Relaxed structures from a DFT study of the etch step (*Si)2(*SiI)SiI + HI(g) → (*Si)2SiI2 + *SiHI (HI breaking the Si-Si dimer bond) on Si(100)-(2×1), with one I on each dimer atom

They can include metastable forms and reference structures, such as a clean host or a free molecule. Learned potentials proposed many of the starting structures, and made any amorphous part.

A slab (H16I8Si56), relaxed in r2SCAN+rVV10 with the first 32 atoms held:
80
Lattice="10.8715 0 0 0 10.8715 0 0 0 25" pbc="T T F"
H 0.806 0.806 6.005
H 6.239 0.804 6
H 1.912 1.912 6.005
H 7.35 1.914 6
H 3.524 3.524 6.005
H 8.957 3.522 6
H 4.63 4.63 6.005
H 10.068 4.632 6
H 0.804 6.239 6
H 6.242 6.242 6.005
H 7.348 7.348 6.005
H 1.914 7.35 6
H 3.522 8.957 6
H 8.959 8.959 6.005
H 4.632 10.068 6
H 10.066 10.066 6.005
Si 0 0 6.928
Si 5.436 0 6.928
Si 2.718 2.718 6.928
Si 8.154 2.718 6.928
Si 0 5.436 6.928
Si 5.436 5.436 6.928
Si 2.718 8.154 6.928
Si 8.154 8.154 6.928
Si 4.077 1.359 8.287
Si 9.513 1.359 8.287
Si 1.359 4.077 8.287
Si 6.795 4.077 8.287
Si 4.077 6.795 8.287
Si 9.513 6.795 8.287
Si 1.359 9.513 8.287
Si 6.795 9.513 8.287
Si 8.132 0.022 9.633
Si 8.175 5.414 9.633
Si 2.696 5.457 9.633
Si 2.74 10.85 9.633
Si 5.46 2.693 9.653
Si 10.847 2.742 9.653
Si 0.024 8.129 9.653
Si 5.411 8.178 9.653
Si 1.367 1.351 10.918
Si 4.069 4.085 10.918
Si 6.803 6.786 10.918
Si 9.504 9.521 10.918
Si 6.808 1.346 11.082
Si 9.499 4.09 11.082
Si 1.372 6.781 11.082
Si 4.064 9.526 11.082
Si 0 0 12.238
Si 2.718 2.718 12.238
Si 5.436 5.436 12.238
Si 8.154 8.153 12.238
Si 5.436 0 12.481
Si 8.154 2.718 12.481
Si 0 5.436 12.481
Si 2.718 8.153 12.481
Si 9.612 1.319 13.723
Si 4.036 1.457 13.723
Si 1.399 3.979 13.723
Si 6.696 4.117 13.723
Si 4.176 6.755 13.723
Si 9.472 6.893 13.723
Si 6.835 9.414 13.723
Si 1.26 9.552 13.723
Si 2.27 0.447 14.854
Si 3.166 4.989 14.854
Si 7.706 5.883 14.854
Si 8.602 10.424 14.854
Si 0.571 2.148 14.999
Si 4.865 3.288 14.999
Si 6.007 7.584 14.999
Si 10.301 8.724 14.999
I 7.68 0.475 16.928
I 8.625 4.963 16.929
I 2.245 5.911 16.928
I 3.189 10.398 16.93
I 0.38 2.335 17.447
I 5.054 3.1 17.446
I 5.817 7.771 17.447
I 10.489 8.535 17.446

A slab (H16I8Si56), relaxed in r2SCAN+rVV10 with the first 32 atoms held:
80
Lattice="10.8715 0 0 0 10.8715 0 0 0 27.5" pbc="T T F"
H 0.806 0.806 6.005
H 6.239 0.804 6
H 1.912 1.912 6.005
H 7.35 1.914 6
H 3.524 3.524 6.005
H 8.957 3.522 6
H 4.63 4.63 6.005
H 10.068 4.632 6
H 0.804 6.239 6
H 6.242 6.242 6.005
H 7.348 7.348 6.005
H 1.914 7.35 6
H 3.522 8.957 6
H 8.959 8.959 6.005
H 4.632 10.068 6
H 10.066 10.066 6.005
Si 0 0 6.928
Si 5.436 0 6.928
Si 2.718 2.718 6.928
Si 8.154 2.718 6.928
Si 0 5.436 6.928
Si 5.436 5.436 6.928
Si 2.718 8.154 6.928
Si 8.154 8.154 6.928
Si 4.077 1.359 8.287
Si 9.513 1.359 8.287
Si 1.359 4.077 8.287
Si 6.795 4.077 8.287
Si 4.077 6.795 8.287
Si 9.513 6.795 8.287
Si 1.359 9.513 8.287
Si 6.795 9.513 8.287
Si 8.132 0.022 9.633
Si 8.175 5.414 9.633
Si 2.697 5.457 9.633
Si 2.739 10.85 9.633
Si 5.459 2.694 9.652
Si 10.848 2.742 9.653
Si 0.023 8.129 9.653
Si 5.412 8.177 9.652
Si 1.366 1.349 10.918
Si 4.068 4.085 10.918
Si 6.804 6.787 10.918
Si 9.502 9.519 10.919
Si 6.807 1.346 11.081
Si 9.501 4.09 11.082
Si 1.37 6.781 11.081
Si 4.064 9.525 11.08
Si 2.716 2.718 12.237
Si 5.436 5.435 12.237
Si 8.151 8.154 12.241
Si 10.87 10.87 12.238
Si 8.153 2.718 12.48
Si -0.001 5.437 12.482
Si 2.716 8.153 12.479
Si 5.435 10.87 12.48
Si 9.608 1.318 13.723
Si 4.034 1.455 13.721
Si 1.399 3.98 13.722
Si 6.697 4.117 13.724
Si 4.172 6.754 13.721
Si 9.469 6.892 13.726
Si 6.834 9.416 13.726
Si 1.26 9.553 13.723
Si 2.267 0.448 14.855
Si 3.165 4.987 14.855
Si 7.702 5.884 14.86
Si 8.597 10.427 14.861
Si 0.568 2.149 14.993
Si 4.864 3.287 14.994
Si 6.003 7.583 14.995
Si 10.298 8.726 14.997
I 7.687 0.464 16.942
I 8.609 4.97 16.941
I 2.248 5.902 16.933
I 3.174 10.408 16.937
I 0.372 2.345 17.439
I 5.056 3.089 17.44
I 5.807 7.78 17.439
I 10.494 8.526 17.442

A slab (H17I9Si56), relaxed in r2SCAN+rVV10 with the first 32 atoms held:
82
Lattice="10.8715 0 0 0 10.8715 0 0 0 27.5" pbc="T T F"
H 0.806 0.806 6.005
H 6.239 0.804 6
H 1.912 1.912 6.005
H 7.35 1.914 6
H 3.524 3.524 6.005
H 8.957 3.522 6
H 4.63 4.63 6.005
H 10.068 4.632 6
H 0.804 6.239 6
H 6.242 6.242 6.005
H 7.348 7.348 6.005
H 1.914 7.35 6
H 3.522 8.957 6
H 8.959 8.959 6.005
H 4.632 10.068 6
H 10.066 10.066 6.005
Si 0 0 6.928
Si 5.436 0 6.928
Si 2.718 2.718 6.928
Si 8.154 2.718 6.928
Si 0 5.436 6.928
Si 5.436 5.436 6.928
Si 2.718 8.154 6.928
Si 8.154 8.154 6.928
Si 4.077 1.359 8.287
Si 9.513 1.359 8.287
Si 1.359 4.077 8.287
Si 6.795 4.077 8.287
Si 4.077 6.795 8.287
Si 9.513 6.795 8.287
Si 1.359 9.513 8.287
Si 6.795 9.513 8.287
Si 8.132 0.021 9.634
Si 8.176 5.414 9.634
Si 2.696 5.457 9.633
Si 2.739 10.85 9.634
Si 5.459 2.694 9.653
Si 10.848 2.741 9.653
Si 0.023 8.13 9.653
Si 5.412 8.177 9.653
Si 1.367 1.351 10.92
Si 4.067 4.085 10.919
Si 6.803 6.787 10.919
Si 9.504 9.521 10.92
Si 6.808 1.346 11.081
Si 9.501 4.089 11.081
Si 1.372 6.782 11.081
Si 4.065 9.525 11.081
Si 0 0 12.24
Si 2.717 2.718 12.24
Si 5.435 5.436 12.237
Si 8.153 8.154 12.24
Si 5.436 0 12.48
Si 8.155 2.717 12.48
Si 0.002 5.434 12.48
Si 2.718 8.154 12.48
Si 9.611 1.319 13.726
Si 4.036 1.455 13.723
Si 1.399 3.979 13.726
Si 6.697 4.116 13.719
Si 4.174 6.754 13.723
Si 9.475 6.892 13.723
Si 6.836 9.416 13.725
Si 1.263 9.554 13.723
Si 7.702 5.886 14.848
Si 2.27 0.447 14.86
Si 3.168 4.988 14.856
Si 8.603 10.424 14.86
Si 0.571 2.148 15
Si 4.867 3.285 14.995
Si 6.004 7.586 14.996
Si 10.303 8.723 14.994
I 7.711 0.461 16.949
I 8.575 4.939 16.934
I 3.169 10.397 16.94
I 2.298 5.894 16.955
I 0.386 2.371 17.443
I 5.052 3.068 17.438
I 5.823 7.789 17.441
I 10.495 8.503 17.439
H 10.563 5.682 18.95
I 0.033 5.43 20.514

A slab (H17I9Si56), relaxed in r2SCAN+rVV10 with the first 32 atoms held:
82
Lattice="10.8715 0 0 0 10.8715 0 0 0 27.5" pbc="T T F"
H 0.806 0.806 6.005
H 6.239 0.804 6
H 1.912 1.912 6.005
H 7.35 1.914 6
H 3.524 3.524 6.005
H 8.957 3.522 6
H 4.63 4.63 6.005
H 10.068 4.632 6
H 0.804 6.239 6
H 6.242 6.242 6.005
H 7.348 7.348 6.005
H 1.914 7.35 6
H 3.522 8.957 6
H 8.959 8.959 6.005
H 4.632 10.068 6
H 10.066 10.066 6.005
Si 0 0 6.928
Si 5.436 0 6.928
Si 2.718 2.718 6.928
Si 8.154 2.718 6.928
Si 0 5.436 6.928
Si 5.436 5.436 6.928
Si 2.718 8.154 6.928
Si 8.154 8.154 6.928
Si 4.077 1.359 8.287
Si 9.513 1.359 8.287
Si 1.359 4.077 8.287
Si 6.795 4.077 8.287
Si 4.077 6.795 8.287
Si 9.513 6.795 8.287
Si 1.359 9.513 8.287
Si 6.795 9.513 8.287
Si 8.133 0.021 9.634
Si 8.175 5.414 9.634
Si 2.696 5.458 9.633
Si 2.739 10.849 9.634
Si 5.461 2.693 9.652
Si 10.848 2.742 9.653
Si 0.024 8.129 9.653
Si 5.412 8.178 9.653
Si 1.366 1.349 10.919
Si 4.069 4.085 10.918
Si 6.804 6.788 10.918
Si 9.504 9.52 10.919
Si 6.808 1.345 11.081
Si 9.501 4.089 11.081
Si 1.371 6.782 11.081
Si 4.065 9.525 11.082
Si 2.718 2.718 12.236
Si 5.437 5.436 12.236
Si 8.154 8.154 12.24
Si 0 10.869 12.239
Si 8.154 2.716 12.479
Si 0 5.436 12.481
Si 2.718 8.154 12.481
Si 5.437 10.87 12.48
Si 9.609 1.316 13.723
Si 4.036 1.455 13.721
Si 1.397 3.976 13.722
Si 6.701 4.119 13.719
Si 4.176 6.755 13.722
Si 9.473 6.892 13.725
Si 6.835 9.414 13.727
Si 1.262 9.552 13.726
Si 3.171 4.981 14.847
Si 2.271 0.448 14.859
Si 7.707 5.883 14.858
Si 8.6 10.424 14.861
Si 0.567 2.146 14.995
Si 4.873 3.284 14.992
Si 6.006 7.583 14.999
Si 10.302 8.723 14.999
I 7.701 0.462 16.947
I 8.612 4.97 16.94
I 2.261 5.912 16.931
I 3.179 10.418 16.945
I 0.38 2.345 17.44
I 5.064 3.087 17.437
I 5.805 7.777 17.445
I 10.499 8.525 17.443
H 2.601 4.269 19.259
I 2.509 3.708 20.779

A slab (H17I9Si56), relaxed in r2SCAN+rVV10 with the first 32 atoms held:
82
Lattice="10.8715 0 0 0 10.8715 0 0 0 27.5" pbc="T T F"
H 0.806 0.806 6.005
H 6.239 0.804 6
H 1.912 1.912 6.005
H 7.35 1.914 6
H 3.524 3.524 6.005
H 8.957 3.522 6
H 4.63 4.63 6.005
H 10.068 4.632 6
H 0.804 6.239 6
H 6.242 6.242 6.005
H 7.348 7.348 6.005
H 1.914 7.35 6
H 3.522 8.957 6
H 8.959 8.959 6.005
H 4.632 10.068 6
H 10.066 10.066 6.005
Si 0 0 6.928
Si 5.436 0 6.928
Si 2.718 2.718 6.928
Si 8.154 2.718 6.928
Si 0 5.436 6.928
Si 5.436 5.436 6.928
Si 2.718 8.154 6.928
Si 8.154 8.154 6.928
Si 4.077 1.359 8.287
Si 9.513 1.359 8.287
Si 1.359 4.077 8.287
Si 6.795 4.077 8.287
Si 4.077 6.795 8.287
Si 9.513 6.795 8.287
Si 1.359 9.513 8.287
Si 6.795 9.513 8.287
Si 8.14 0.014 9.638
Si 5.451 2.702 9.636
Si 8.164 5.426 9.631
Si 0.026 8.127 9.647
Si 2.728 10.861 9.631
Si 0.009 2.742 9.655
Si 2.686 5.468 9.656
Si 5.411 8.145 9.655
Si 4.072 4.081 10.925
Si 9.521 9.505 10.924
Si 1.418 1.389 10.966
Si 6.793 1.361 11.045
Si 9.559 4.149 11.033
Si 6.764 6.736 10.966
Si 4.005 9.466 11.034
Si 1.351 6.803 11.112
Si 0.042 0 12.221
Si 8.153 8.112 12.22
Si 2.78 2.768 12.334
Si 8.199 2.786 12.339
Si 5.385 5.373 12.334
Si 5.368 10.828 12.341
Si 10.862 5.485 12.543
Si 2.669 8.163 12.544
Si 9.611 1.387 13.561
Si 6.767 9.414 13.561
Si 4.063 1.334 13.717
Si 6.821 4.09 13.715
Si 1.427 4.041 13.801
Si 4.112 6.727 13.801
Si 9.419 6.939 13.827
Si 1.216 9.608 13.828
Si 8.459 10.567 14.614
Si 0.483 2.209 14.935
Si 5.946 7.67 14.934
Si 2.226 0.526 14.97
Si 5.697 2.459 14.992
Si 7.629 5.927 14.969
Si 10.12 8.906 15.004
Si 2.769 5.383 15.223
H 5.143 3.019 16.228
I 1.23 6.92 16.38
I 7.188 0.964 16.524
I 2.935 0.264 17.286
I 10.752 2.678 17.253
I 3.671 4.477 17.347
I 7.889 5.213 17.283
I 5.475 8.27 17.253
I 9.843 9.18 17.5
I 5.862 2.294 19.26
